Relaxed surfaces of Pd2As3P (R-3)

Miller indices refer to the conventional cell with roughly a = 8.4 Å, c = 10.3 Å. A slab's termination, or an adsorbate's site, needn't be the most stable one. Unless it was free, the lattice is the bulk crystal's, which may come from another functional.

A (10-11) slab (12 As, 4 P and 8 Pd atoms), relaxed in RPBE with the first 16 atoms held:
24
Lattice="6.0457 0 0 0.1119 6.0446 0 0 0 24.7746" pbc="T T F"
As 1.51 5.043 5.903
Pd 0.724 2.822 6.615
P 4.536 3.615 6.613
Pd 3.659 5.881 6.841
As 5.906 0.529 7.09
P 2.908 2.168 7.239
As 5.292 3.631 8.919
As 2.317 5.249 8.894
Pd 2.967 2.912 9.617
Pd 6.046 5.935 9.617
As 3.616 0.576 10.341
As 0.642 2.194 10.316
As 0.643 5.169 11.934
P 3.574 3.509 12
Pd 5.934 2.858 12.639
Pd 2.967 5.88 12.639
P 2.221 2.209 13.223
As 5.169 0.538 13.369
As 2.485 5.163 15.026
As 5.461 3.45 15.079
Pd 3.072 2.736 15.382
Pd 0.156 5.823 15.555
As 3.889 0.549 16.331
As 0.918 1.987 16.349

A (10-11) slab with H added as an adsorbate (12 As, 1 H, 4 P and 8 Pd atoms), relaxed in RPBE with the first 16 atoms held:
25
Lattice="6.0457 0 0 0.1119 6.0446 0 0 0 24.7746" pbc="T T F"
As 3.902 0.561 5.935
As 0.92 2.004 5.92
Pd 0.162 5.842 6.732
Pd 3.087 2.758 6.855
As 5.469 3.466 7.198
As 2.494 5.18 7.242
As 5.179 0.546 8.93
P 2.248 2.206 8.996
Pd 5.934 2.858 9.635
Pd 2.967 5.88 9.635
P 3.574 3.509 10.275
As 0.643 5.169 10.341
As 3.616 0.576 11.934
As 0.642 2.194 11.958
Pd 2.967 2.912 12.657
Pd 6.046 5.935 12.657
As 5.291 3.632 13.293
As 2.289 5.255 13.355
As 5.466 0.628 15.094
P 2.46 2.313 15.056
Pd 0.165 3.009 15.56
Pd 3.206 6.015 15.574
P 3.926 3.717 16.044
As 1 5.236 16.436
H 3.713 3.443 17.435

A (10-11) slab with H added as an adsorbate (12 As, 1 H, 4 P and 8 Pd atoms), relaxed in RPBE with the first 16 atoms held:
25
Lattice="6.0457 0 0 0.1119 6.0446 0 0 0 24.7746" pbc="T T F"
As 1.51 5.043 5.903
Pd 0.724 2.822 6.615
P 4.536 3.615 6.613
Pd 3.659 5.881 6.841
As 5.906 0.529 7.09
P 2.908 2.168 7.239
As 5.292 3.631 8.919
As 2.317 5.249 8.894
Pd 2.967 2.912 9.617
Pd 6.046 5.935 9.617
As 3.616 0.576 10.341
As 0.642 2.194 10.316
As 0.643 5.169 11.934
P 3.574 3.509 12
Pd 5.934 2.858 12.639
Pd 2.967 5.88 12.639
P 2.244 2.216 13.209
As 5.16 0.534 13.345
As 5.309 3.538 15.017
As 2.389 5.186 15.058
Pd 3.01 2.776 15.468
Pd 6.079 5.834 15.613
As 0.78 2.04 16.242
As 3.759 0.569 16.416
H 0.538 2.4 17.72

A (10-11) slab with S added as an adsorbate (12 As, 4 P, 8 Pd and 1 S atoms), relaxed in RPBE with the first 16 atoms held:
25
Lattice="6.0457 0 0 0.1119 6.0446 0 0 0 24.7746" pbc="T T F"
As 3.902 0.561 5.935
As 0.92 2.004 5.92
Pd 0.162 5.842 6.732
Pd 3.087 2.758 6.855
As 5.469 3.466 7.198
As 2.494 5.18 7.242
As 5.179 0.546 8.93
P 2.248 2.206 8.996
Pd 5.934 2.858 9.635
Pd 2.967 5.88 9.635
P 3.574 3.509 10.275
As 0.643 5.169 10.341
As 3.616 0.576 11.934
As 0.642 2.194 11.958
Pd 2.967 2.912 12.657
Pd 6.046 5.935 12.657
As 5.3 3.636 13.33
As 2.286 5.243 13.35
P 2.482 2.274 15.035
As 5.522 0.615 15.072
Pd 3.257 6 15.534
Pd 0.2 2.977 15.571
P 3.954 3.714 15.992
As 1.071 5.203 16.374
S 4.671 3.068 17.766

A (10-11) slab with S added as an adsorbate (12 As, 4 P, 8 Pd and 1 S atoms), relaxed in RPBE with the first 16 atoms held:
25
Lattice="6.0457 0 0 0.1119 6.0446 0 0 0 24.7746" pbc="T T F"
As 1.51 5.043 5.903
Pd 0.724 2.822 6.615
P 4.536 3.615 6.613
Pd 3.659 5.881 6.841
As 5.906 0.529 7.09
P 2.908 2.168 7.239
As 5.292 3.631 8.919
As 2.317 5.249 8.894
Pd 2.967 2.912 9.617
Pd 6.046 5.935 9.617
As 3.616 0.576 10.341
As 0.642 2.194 10.316
As 0.643 5.169 11.934
P 3.574 3.509 12
Pd 5.934 2.858 12.639
Pd 2.967 5.88 12.639
P 2.27 2.195 13.234
As 5.162 0.542 13.351
As 5.287 3.565 15.008
As 2.389 5.165 15.007
Pd 2.954 2.761 15.469
Pd 6.089 5.824 15.613
As 0.736 2.052 16.254
As 3.762 0.52 16.356
S 1.857 2.977 17.854

A (10-11) slab (12 As, 4 P and 8 Pd atoms), relaxed in RPBE with the first 16 atoms held:
24
Lattice="6.0457 0 0 0.1119 6.0446 0 0 0 24.7746" pbc="T T F"
As 3.902 0.561 5.935
As 0.92 2.004 5.92
Pd 0.162 5.842 6.732
Pd 3.087 2.758 6.855
As 5.469 3.466 7.198
As 2.494 5.18 7.242
As 5.179 0.546 8.93
P 2.248 2.206 8.996
Pd 5.934 2.858 9.635
Pd 2.967 5.88 9.635
P 3.574 3.509 10.275
As 0.643 5.169 10.341
As 3.616 0.576 11.934
As 0.642 2.194 11.958
Pd 2.967 2.912 12.657
Pd 6.046 5.935 12.657
As 5.208 3.707 13.272
As 2.293 5.224 13.397
P 2.977 2.17 15.036
As 5.974 0.556 15.197
Pd 3.731 5.888 15.405
P 4.634 3.626 15.588
Pd 0.806 2.831 15.687
As 1.589 5.052 16.361
